Cubic Ti2WZn from first principles

Ti2WZn was modelled from Ti2NbZn (I4/mmm; itself a constructed crystal) by replacing Nb by W.

The geometry is from r2SCAN (our DFT code, 500 eV cutoff) under symmetry constraints. Values from PBEsol (our DFT code) follow a separate relaxation.

Computing times, on virtual CPUs of a shared AMD EPYC server
Method | k-points | One run
r2SCAN (our DFT code) | 14×14×14 | 57 s on 1 CPU
PBEsol (our DFT code) | 14×14×14 | 18 s on 1 CPU
r2SCAN+SOC (our DFT code) | 14×14×14 | 55 s on 1 CPU
HSE06 (our DFT code) | 11×11×11 | 25 s on 8 CPUs
RPA@r2SCAN (VASP) | n/a | not given
PBEsol+DMFT (w2dynamics) | 14×14×14 | not given
One run is the wall time to compute the 4-atom cell from scratch, at fixed geometry with those k-points, plus any analysis of its bands, orbitals and charges, which differs between methods. The RPA's time for a cell covers about twenty starts of its program, on the primitive cell and several k-meshes, which count as one run. DMFT's k-points and times are for primitive cells, which can have fewer atoms, and one run covers its bands and all the iterations of its loop.

The cell's proportions changed by 48% as it relaxed. The plasma energy is the unscreened one, from the bands' slopes on the Fermi surface, which was sampled on a fine grid of its own, and not on the k-mesh. It is not the plasmon's energy, which is shifted by transitions between bands. Among metals that have been measured, Drude fits to optical data mostly come within 10% of such values for simple and noble metals. They are up to about 40% lower for transition metals and their compounds, and lower still for strongly correlated ones. Spin-orbit coupling can matter with W: in tests on metals with 5d elements, it lowered the plasma energy by 5% typically and 17% at most. The resistivity is only the part that phonons cause in a perfect, ordered crystal, by the Boltzmann equation with harmonic phonons and no thermal expansion. In tests, half of 74 compounds measured 1.1 to 2 times r2SCAN's value, or 1.2 to 2.1 times PBEsol's, in part from their defects. A quarter measured more, carbides often several times as much, and a few about a third less than was computed. Spin-orbit coupling is left out, and can matter with W: in tests with Ta, W, Re, Ir and Pt, leaving it out put the resistivity 4 to 36% low. With a mean free path under about 3 nm a real metal's resistivity begins to saturate. That is left out, and may be why PBEsol puts titanium's and vanadium's about 25% high. Vanadium's is 60% high in r2SCAN, which makes its coupling too strong.

data_Ti2WZn
_symmetry_space_group_name_H-M 'Fm-3m'
_symmetry_Int_Tables_number 225
_cell_length_a 6.289
_cell_length_b 6.289
_cell_length_c 6.289
_cell_angle_alpha 90
_cell_angle_beta 90
_cell_angle_gamma 90
loop_
_atom_site_label
_atom_site_fract_x
_atom_site_fract_y
_atom_site_fract_z
Ti1 0.25 0.25 0.25
Zn1 0 0 0.5
W1 0 0 0

Formation energy (eV/atom): r2SCAN gives −0.090, PBEsol gives −0.091
Volume per atom (Å³): r2SCAN gives 15.54, PBEsol gives 15.20
Resistivity from phonons at 300 K (mean over directions), in μΩ cm: r2SCAN gives 33.3, PBEsol gives 38.6
Drude plasma energy (mean over directions), in eV: r2SCAN gives 4.24, PBEsol gives 4.28

It has no band gap in r2SCAN. It has none in HSE06 either. VdW-DF2 in the program VASP disagrees on the volume per atom, giving 16.69 Å³. Dynamical mean-field theory (PBEsol+DMFT in w2dynamics; U = 3.7 eV and J = 0.57 eV on Ti d) describes the paramagnet at 600 K. Such results depend on U and J. The paramagnet is a Fermi liquid. It has a mass enhancement of 1.1 and no large unscreened d moment.

At 0 K, r2SCAN finds no imaginary vibration in a supercell of 256 atoms. The RPA's numerical error is about 5 meV per atom in a crystal with a clear gap and 15 in one without, or at times three times that, so it doesn't resolve smaller differences. In RPA@r2SCAN (VASP), at the r2SCAN geometry, this crystal's formation energy from the elements is −0.031 eV/atom.